Relaxed surfaces of YHf2N3 (I4/mmm)

Miller indices refer to the conventional cell with roughly a = 3.3 Å, c = 13.9 Å. A slab's termination, or an adsorbate's site, needn't be the most stable one. Unless it was free, the lattice is the bulk crystal's, which may come from another functional.

A (001) slab (4 Hf, 6 N and 2 Y atoms), relaxed in r2SCAN with the first 4 atoms held:
12
Lattice="3.2862 0 0 0 3.2862 0 0 0 26.8343" pbc="T T F"
N 1.643 1.643 12.172
Hf 0 0 12.265
N 0 0 14.57
Y 1.643 1.643 14.57
Y 0 0 7.614
N 1.643 1.643 7.761
N 0 0 9.976
Hf 1.643 1.643 9.959
Hf 0 0 16.87
N 1.643 1.643 16.963
Hf 1.643 1.643 19.054
N 0 0 19.178

A (110) slab (10 Hf, 15 N and 5 Y atoms), relaxed in r2SCAN:
30
Lattice="4.6473 0 0 -2.3237 6.9195 0 0 0 24.5947" pbc="T T F"
Y 0 0 7.528
N 2.324 0 7.565
N 0 2.414 7.723
N 2.324 4.506 7.723
Hf 2.324 2.349 7.864
Hf 0 4.57 7.864
N 0 0 9.891
Y 2.324 0 9.96
Hf 0 2.256 10.02
N 2.324 2.39 9.997
N 0 4.53 9.997
Hf 2.324 4.663 10.02
Y 0 0 12.297
N 2.324 0 12.297
Hf 2.324 2.278 12.297
N 0 2.409 12.297
N 2.324 4.511 12.297
Hf 0 4.642 12.297
Y 2.324 0 14.635
Hf 0 2.256 14.574
N 2.324 2.39 14.598
N 0 4.53 14.598
Hf 2.324 4.663 14.574
N 0 0 14.704
Hf 2.324 2.349 16.731
Hf 0 4.57 16.731
N 0 2.414 16.871
N 2.324 4.506 16.871
N 2.324 0 17.03
Y 0 0 17.066

A (112) slab (20 Hf, 30 N and 10 Y atoms), relaxed in r2SCAN:
60
Lattice="4.6473 0 0 0 14.5985 0 0 0 26.3139" pbc="T T F"
Y 2.324 6.783 7.511
N 0 6.976 7.605
N 2.324 1.558 8.531
N 2.324 8.822 8.541
Hf 0 1.551 8.615
Hf 0 8.765 8.636
N 0 3.455 9.225
N 0 10.825 9.211
Hf 2.324 3.497 9.304
Hf 2.324 10.846 9.368
Y 0 5.737 9.656
N 2.324 5.865 9.704
Y 0 13.056 9.723
N 2.324 13.034 9.819
Hf 2.324 0.562 10.496
N 0 0.752 10.605
Hf 2.324 7.942 10.627
N 0 8.046 10.629
N 2.324 2.785 11.333
Hf 0 2.892 11.4
N 2.324 10.104 11.357
Hf 0 10.235 11.44
N 0 5.081 11.986
Y 2.324 5.092 12.011
N 0 12.395 12.017
Y 2.324 12.388 12.091
Hf 0 14.549 12.738
N 2.324 0.071 12.775
Hf 0 7.235 12.77
N 2.324 7.354 12.807
N 0 2.051 13.539
N 0 9.365 13.507
Hf 2.324 9.484 13.544
Hf 2.324 2.17 13.576
Y 0 4.332 14.223
N 2.324 4.324 14.297
Y 0 11.628 14.303
N 2.324 11.639 14.328
Hf 2.324 6.485 14.874
Hf 2.324 13.827 14.914
N 0 6.615 14.957
N 0 13.935 14.981
N 2.324 1.369 15.709
N 2.324 8.673 15.685
Hf 0 8.778 15.687
Hf 0 1.56 15.818
N 0 3.685 16.495
Y 2.324 3.663 16.591
N 0 10.854 16.61
Y 2.324 10.983 16.658
Hf 0 5.874 16.946
Hf 0 13.222 17.01
N 2.324 5.894 17.103
N 2.324 13.265 17.089
Hf 2.324 0.57 17.699
Hf 2.324 7.955 17.678
N 0 0.563 17.783
N 0 7.897 17.773
N 2.324 9.744 18.709
Y 0 9.937 18.803
